Relaxed surfaces of AcAl2Pt3 (P6/mmm)

Miller indices refer to the conventional cell with roughly a = 5.8 Å, c = 4.0 Å. A slab's termination, or an adsorbate's site, needn't be the most stable one. Unless it was free, the lattice is the bulk crystal's, which may come from another functional.

A (11-21) slab with C added as an adsorbate (8 Ac, 16 Al, 1 C and 24 Pt atoms), relaxed in RPBE with the first 35 atoms held:
49
Lattice="7.0456 0 0 0.1861 14.09 0 0 0 25.1925" pbc="T T F"
Pt 7.219 14.081 7.184
Ac 4.759 2.37 7.729
Al 0.271 4.632 7.715
Al 2.558 6.845 7.742
Ac 4.744 9.433 7.729
Al 0.339 11.6 7.747
Al 2.634 13.904 7.729
Pt 1.374 2.221 7.905
Pt 4.986 12.718 7.893
Pt 5.064 5.719 7.965
Pt 1.464 9.114 7.953
Pt 2.418 4.69 9.027
Pt 2.545 11.694 9.022
Ac 0 0 10.172
Pt 3.523 0 10.172
Al 2.38 2.348 10.172
Pt 0.047 3.523 10.172
Al 4.759 4.697 10.172
Ac 0.093 7.045 10.172
Pt 3.616 7.045 10.172
Al 2.473 9.393 10.172
Pt 0.14 10.568 10.172
Al 4.852 11.742 10.172
Pt 4.713 2.364 11.346
Pt 4.806 9.409 11.346
Al 4.666 0.031 12.52
Pt 2.333 1.206 12.52
Al 7.046 2.38 12.52
Ac 2.38 4.728 12.52
Pt 5.902 4.728 12.52
Al 4.759 7.076 12.52
Pt 2.426 8.251 12.52
Al 7.139 9.425 12.52
Ac 2.473 11.773 12.52
Pt 5.995 11.773 12.52
Pt 7.007 0.024 13.54
Pt 7.083 7.144 13.666
Pt 4.393 6.154 14.738
Pt 0.806 2.855 14.758
Pt 1.29 9.628 14.756
Pt 4.985 12.991 14.82
Ac 4.703 9.468 14.943
Al 6.764 5.073 15.005
Al 2.149 7.168 15.007
Al 0.187 11.907 14.973
Al 1.803 0.544 15.087
Ac 4.734 2.132 15.126
Pt 2.552 12.034 15.643
C 3.589 13.814 15.906

A (11-21) slab with C added as an adsorbate (8 Ac, 16 Al, 1 C and 24 Pt atoms), relaxed in RPBE with the first 35 atoms held:
49
Lattice="7.0456 0 0 0.1861 14.09 0 0 0 25.1925" pbc="T T F"
Pt 7.219 14.081 7.184
Ac 4.759 2.37 7.729
Al 0.271 4.632 7.715
Al 2.558 6.845 7.742
Ac 4.744 9.433 7.729
Al 0.339 11.6 7.747
Al 2.634 13.904 7.729
Pt 1.374 2.221 7.905
Pt 4.986 12.718 7.893
Pt 5.064 5.719 7.965
Pt 1.464 9.114 7.953
Pt 2.418 4.69 9.027
Pt 2.545 11.694 9.022
Ac 0 0 10.172
Pt 3.523 0 10.172
Al 2.38 2.348 10.172
Pt 0.047 3.523 10.172
Al 4.759 4.697 10.172
Ac 0.093 7.045 10.172
Pt 3.616 7.045 10.172
Al 2.473 9.393 10.172
Pt 0.14 10.568 10.172
Al 4.852 11.742 10.172
Pt 4.713 2.364 11.346
Pt 4.806 9.409 11.346
Al 4.666 0.031 12.52
Pt 2.333 1.206 12.52
Al 7.046 2.38 12.52
Ac 2.38 4.728 12.52
Pt 5.902 4.728 12.52
Al 4.759 7.076 12.52
Pt 2.426 8.251 12.52
Al 7.139 9.425 12.52
Ac 2.473 11.773 12.52
Pt 5.995 11.773 12.52
Pt 7.012 0.032 13.615
Pt 7.076 7.093 13.627
Pt 4.284 6.141 14.706
Pt 1.073 2.354 14.834
Pt 1.046 9.558 14.8
Pt 4.753 13.088 14.79
Al 2.214 0.067 14.915
Al 2.069 7.191 15.031
Ac 4.751 9.399 14.97
Al 7.088 11.947 14.969
Ac 4.703 2.365 15.085
Al 6.64 5.137 15.069
Pt 2.503 11.732 15.528
C 7.008 3.396 15.929

A (11-21) slab (8 Ac, 16 Al and 24 Pt atoms), relaxed in RPBE with the first 35 atoms held:
48
Lattice="7.0456 0 0 0.1861 14.09 0 0 0 25.1925" pbc="T T F"
Pt 7.219 14.081 7.184
Ac 4.759 2.37 7.729
Al 0.271 4.632 7.715
Al 2.558 6.845 7.742
Ac 4.744 9.433 7.729
Al 0.339 11.6 7.747
Al 2.634 13.904 7.729
Pt 1.374 2.221 7.905
Pt 4.986 12.718 7.893
Pt 5.064 5.719 7.965
Pt 1.464 9.114 7.953
Pt 2.418 4.69 9.027
Pt 2.545 11.694 9.022
Ac 0 0 10.172
Pt 3.523 0 10.172
Al 2.38 2.348 10.172
Pt 0.047 3.523 10.172
Al 4.759 4.697 10.172
Ac 0.093 7.045 10.172
Pt 3.616 7.045 10.172
Al 2.473 9.393 10.172
Pt 0.14 10.568 10.172
Al 4.852 11.742 10.172
Pt 4.713 2.364 11.346
Pt 4.806 9.409 11.346
Al 4.666 0.031 12.52
Pt 2.333 1.206 12.52
Al 7.046 2.38 12.52
Ac 2.38 4.728 12.52
Pt 5.902 4.728 12.52
Al 4.759 7.076 12.52
Pt 2.426 8.251 12.52
Al 7.139 9.425 12.52
Ac 2.473 11.773 12.52
Pt 5.995 11.773 12.52
Pt 6.977 0.073 13.676
Pt 7.102 7.084 13.663
Pt 1 2.654 14.744
Pt 4.458 6.066 14.732
Pt 1.101 9.55 14.789
Pt 4.725 13.139 14.802
Al 2.142 0.174 14.942
Al 6.958 4.927 14.942
Ac 4.818 2.302 14.997
Al 2.201 7.141 14.974
Ac 4.755 9.402 14.969
Al 7.073 11.949 14.961
Pt 2.49 11.779 15.513
